Relaxed surfaces of Ta2Nb (P-3m1)

Miller indices refer to the conventional cell with roughly a = 4.7 Å, c = 2.9 Å. A slab's termination, or an adsorbate's site, needn't be the most stable one. Unless it was free, the lattice is the bulk crystal's, which may come from another functional.

A (11-20) slab (4 Nb and 8 Ta atoms), relaxed in RPBE:
12
Lattice="2.8925 0 0 0 8.166 0 0 0 21.9719" pbc="T T F"
Nb 0 0 7.539
Ta 2.011 2.731 7.575
Ta 0.881 5.435 7.575
Ta 0.92 1.354 9.799
Nb 0 4.083 9.814
Ta 1.972 6.812 9.799
Nb 0 0 12.158
Ta 1.972 2.729 12.173
Ta 0.92 5.437 12.173
Ta 0.881 1.352 14.397
Nb 0 4.083 14.433
Ta 2.011 6.814 14.397

A (11-20) slab with O added as an adsorbate (8 Nb, 1 O and 16 Ta atoms), relaxed in RPBE with the first 12 atoms held:
25
Lattice="5.785 0 0 0 8.166 0 0 0 21.9719" pbc="T T F"
Nb 0 0 6.289
Nb 2.893 0 6.289
Ta 2.011 2.731 6.325
Ta 4.904 2.731 6.325
Ta 0.881 5.435 6.325
Ta 3.774 5.435 6.325
Ta 0.92 1.354 8.549
Ta 3.813 1.354 8.549
Ta 1.972 6.812 8.549
Ta 4.865 6.812 8.549
Nb 0 4.083 8.564
Nb 2.893 4.083 8.564
Nb 2.886 0.029 10.914
Nb 5.778 0.011 10.911
Ta 0.91 5.433 10.921
Ta 3.802 5.447 10.93
Ta 1.979 2.737 10.958
Ta 4.864 2.739 10.953
Ta 2.037 6.797 13.051
Ta 0.78 1.378 13.237
Ta 3.637 1.452 13.235
Nb 2.881 4.136 13.203
Nb 5.777 4.107 13.195
Ta 4.89 6.893 13.237
O 5.105 0.438 14.343

A (11-20) slab with O added as an adsorbate (8 Nb, 1 O and 16 Ta atoms), relaxed in RPBE with the first 12 atoms held:
25
Lattice="5.785 0 0 0 8.166 0 0 0 21.9719" pbc="T T F"
Nb 0 0 6.289
Nb 2.893 0 6.289
Ta 2.011 2.731 6.325
Ta 4.904 2.731 6.325
Ta 0.881 5.435 6.325
Ta 3.774 5.435 6.325
Ta 0.92 1.354 8.549
Ta 3.813 1.354 8.549
Ta 1.972 6.812 8.549
Ta 4.865 6.812 8.549
Nb 0 4.083 8.564
Nb 2.893 4.083 8.564
Nb 2.875 0.011 10.928
Ta 1.96 2.721 10.927
Ta 4.85 2.731 10.922
Ta 0.899 5.441 10.906
Ta 3.792 5.458 10.946
Nb 5.758 8.162 10.912
Ta 0.825 1.338 13.123
Nb 2.955 4.063 13.126
Ta 3.738 1.38 13.165
Nb 5.768 4.155 13.238
Ta 1.852 6.807 13.244
Ta 4.731 6.906 13.269
O 0.402 5.891 14.359

A (11-20) slab with O added as an adsorbate (8 Nb, 1 O and 16 Ta atoms), relaxed in RPBE with the first 12 atoms held:
25
Lattice="5.785 0 0 0 8.166 0 0 0 21.9719" pbc="T T F"
Nb 0 0 6.289
Nb 2.893 0 6.289
Ta 2.011 2.731 6.325
Ta 4.904 2.731 6.325
Ta 0.881 5.435 6.325
Ta 3.774 5.435 6.325
Ta 0.92 1.354 8.549
Ta 3.813 1.354 8.549
Ta 1.972 6.812 8.549
Ta 4.865 6.812 8.549
Nb 0 4.083 8.564
Nb 2.893 4.083 8.564
Nb 2.893 0.005 10.9
Nb 5.782 0.003 10.903
Ta 1.967 2.744 10.91
Ta 0.898 5.453 10.919
Ta 4.865 2.755 10.955
Ta 3.809 5.449 10.952
Ta 3.843 1.323 13.084
Ta 1.983 6.811 13.124
Ta 0.931 1.426 13.248
Ta 4.883 6.91 13.175
Nb 2.76 4.055 13.279
Nb 5.626 4.237 13.279
O 1.228 3.064 14.356

A (01-11) slab (4 Nb and 8 Ta atoms), relaxed in RPBE:
12
Lattice="4.7146 0 0 -2.3573 5.0037 0 0 0 22.0862" pbc="T T F"
Nb 0 0.027 7.598
Ta 2.357 1.631 7.58
Ta 0 3.364 7.659
Ta 2.357 3.313 9.817
Ta 2.357 0.035 9.895
Nb 0 1.675 9.871
Nb 0 3.342 12.215
Ta 2.357 4.981 12.191
Ta 2.357 1.703 12.269
Ta 0 1.652 14.427
Ta 2.357 3.385 14.506
Nb 0 4.989 14.488

A (01-11) slab with O added as an adsorbate (8 Nb, 1 O and 16 Ta atoms), relaxed in RPBE with the first 12 atoms held:
25
Lattice="2.3573 5.0037 0 -7.0719 5.0037 0 0 0 22.0862" pbc="T T F"
Nb 0 0.027 6.348
Nb -2.357 5.031 6.348
Ta -4.715 6.635 6.33
Ta 0 6.635 6.33
Ta -4.715 3.364 6.409
Ta 0 3.364 6.409
Nb 0 1.675 8.621
Ta -2.357 3.313 8.567
Ta -4.715 5.039 8.645
Ta 0 5.039 8.645
Nb -2.357 6.678 8.621
Ta -4.715 8.316 8.567
Ta -2.372 4.987 10.935
Ta 2.335 4.971 10.927
Ta -2.373 1.718 11.012
Nb -0.014 3.346 10.975
Nb -2.374 8.349 10.967
Ta -4.74 6.707 11.054
Ta -0.062 1.596 13.151
Ta -2.299 3.418 13.207
Nb -4.771 4.9 13.296
Nb -0.082 5.057 13.288
Ta -2.402 6.721 13.272
Ta -4.905 8.412 13.323
O -3.162 8.22 14.397
